Relaxed crystal structures

Sn2(S2)(P2S6)2 (I4/mmm), relaxed in r2SCAN+rVV10:
{"group": "I4/mmm", "cell": {"a": 10.53, "c": 11.695}, "sites": [["Sn", "4d", 0, 0.5, 0.25], ["P", "8i", 0.352, 0, 0], ["S", "4e", 0, 0, 0.4189], ["S", "8j", 0.1454, 0.5, 0], ["S", "16n", 0, 0.2544, 0.1431]]}

Sn2(S2)(P2S6)2 (P1), relaxed in r2SCAN+rVV10:
{"group": "P1", "cell": {"a": 6.016, "b": 6.024, "c": 44.309, "alpha": 91.98, "beta": 87.21, "gamma": 119.95}, "sites": [["Sn", "1a", 0, 0, 0], ["P", "1a", 0.3256, 0.6685, 0.0251], ["P", "1a", 0.3418, 0.6638, 0.9749], ["S", "1a", 0.313, 0.3411, 0.0374], ["S", "1a", 0.6505, -0.0104, 0.0374], ["S", "1a", 1.0016, 0.6788, 0.0373], ["S", "1a", 0.0264, 0.3339, 0.9625], ["S", "1a", 0.3369, -0.017, 0.9627], ["S", "1a", 0.6751, 0.6725, 0.9626], ["Sn", "1a", 0.2874, 0.6809, 0.1466], ["P", "1a", 0.6126, 0.3498, 0.172], ["P", "1a", 0.6283, 0.3448, 0.1219], ["S", "1a", 0.5994, 0.0217, 0.1842], ["S", "1a", 0.9383, 0.6707, 0.1842], ["S", "1a", 0.2889, 0.3609, 0.1842], ["S", "1a", 0.3112, 0.0165, 0.1095], ["S", "1a", 0.6258, 0.6644, 0.1095], ["S", "1a", 0.9597, 0.3502, 0.1095], ["Sn", "1a", 0.5747, 0.3623, 0.2934], ["P", "1a", 0.9, 0.0311, 0.3187], ["P", "1a", 0.9156, 0.0261, 0.2686], ["S", "1a", 0.8867, 0.7031, 0.3309], ["S", "1a", 0.2256, 0.3521, 0.3309], ["S", "1a", 0.5762, 1.0423, 0.3309], ["S", "1a", 0.5985, 0.6979, 0.2562], ["S", "1a", 0.9131, 0.3458, 0.2562], ["S", "1a", 0.247, 1.0315, 0.2562], ["Sn", "1a", 0.862, 0.0437, 0.4401], ["P", "1a", 0.1873, 0.7125, 0.4655], ["P", "1a", 0.2029, 0.7075, 0.4153], ["S", "1a", 0.1741, 0.3845, 0.4776], ["S", "1a", 0.5129, 0.0335, 0.4776], ["S", "1a", 0.8636, 0.7236, 0.4776], ["S", "1a", 0.8859, 0.3793, 0.4029], ["S", "1a", 0.2004, 0.0271, 0.4029], ["S", "1a", 0.5344, 0.7129, 0.4029], ["Sn", "1a", 0.1494, 0.7251, 0.5868], ["P", "1a", 0.4746, 0.3939, 0.6122], ["P", "1a", 0.4902, 0.3889, 0.5621], ["S", "1a", 0.4614, 0.0658, 0.6244], ["S", "1a", 0.8003, 0.7149, 0.6244], ["S", "1a", 0.1509, 0.4051, 0.6244], ["S", "1a", 0.1732, 0.0606, 0.5497], ["S", "1a", 0.4877, 0.7085, 0.5497], ["S", "1a", 0.8217, 0.3943, 0.5497], ["Sn", "1a", 0.4373, 0.4073, 0.7338], ["P", "1a", 0.7628, 0.0768, 0.7588], ["P", "1a", 0.7779, 0.0706, 0.7087], ["S", "1a", 0.7494, 0.7493, 0.7713], ["S", "1a", 0.0869, 0.3996, 0.7708], ["S", "1a", 0.4406, 1.0888, 0.7715], ["S", "1a", 0.4612, 0.7419, 0.6964], ["S", "1a", 0.7745, 0.39, 0.6964], ["S", "1a", 0.1101, 1.0768, 0.6965], ["S", "1a", 0.0375, 0.6608, 0.8894], ["S", "1a", 0.3758, 0.6578, 0.8919], ["S", "1a", 0.6546, 0.0394, 0.8896], ["S", "1a", 0.7668, 0.0865, 0.8444], ["S", "1a", 0.1077, 0.0845, 0.8412], ["S", "1a", 1.0004, 0.7034, 0.8441]]}

Sn2(S2)(P2S6)2 (C2/c), relaxed in r2SCAN+rVV10:
{"group": "C2/c", "cell": {"a": 8.702, "b": 9.727, "c": 11.952, "beta": 105.93}, "sites": [["Sn", "4e", 0, 0.5521, 0.25], ["S", "4e", 0, 0.0275, 0.25], ["P", "8f", 0.8306, 0.8994, 0.2974], ["S", "8f", 0.9276, 0.7283, 0.3863], ["S", "8f", 0.6393, 0.8645, 0.1586], ["S", "8f", 0.7603, 0.0231, 0.4116]]}

Sn2(S2)(P2S6)2 (P2/c), relaxed in r2SCAN+rVV10:
{"group": "P2/c", "cell": {"a": 8.778, "b": 6.357, "c": 9.72, "beta": 83.12}, "sites": [["Sn", "2e", 0, 0.961, 0.25], ["S", "2f", 0.5, 0.9089, 0.25], ["P", "4g", 0.6814, 0.7061, 0.2909], ["S", "4g", 0.5599, 0.4189, 0.3345], ["S", "4g", 0.7655, 0.8153, 0.4567], ["S", "4g", 0.158, 0.6837, 0.3751]]}

Sn2(S2)(P2S6)2 (P2/c), relaxed in r2SCAN+rVV10:
{"group": "P2/c", "cell": {"a": 5.777, "b": 6.128, "c": 14.516, "beta": 103.96}, "sites": [["Sn", "2a", 0, 0, 0], ["S", "2f", 0.5, 0.3707, 0.25], ["P", "4g", 0.4897, 0.1684, 0.1286], ["S", "4g", 0.3449, 0.8686, 0.1363], ["S", "4g", 0.2747, 0.3339, 0.018], ["S", "4g", 0.8428, 0.1801, 0.1341]]}

Sn2(S2)(P2S6)2 (Aea2), relaxed in r2SCAN+rVV10:
{"group": "Aea2", "cell": {"a": 11.984, "b": 8.668, "c": 9.727}, "sites": [["Sn", "4a", 0, 0, 0], ["S", "4a", 0, 0, 0.4764], ["P", "8b", 0.0459, 0.1869, 0.3468], ["S", "8b", 0.1329, 0.1194, 0.1781], ["S", "8b", 0.9132, 0.3257, 0.3107], ["S", "8b", 0.1541, 0.302, 0.4722]]}
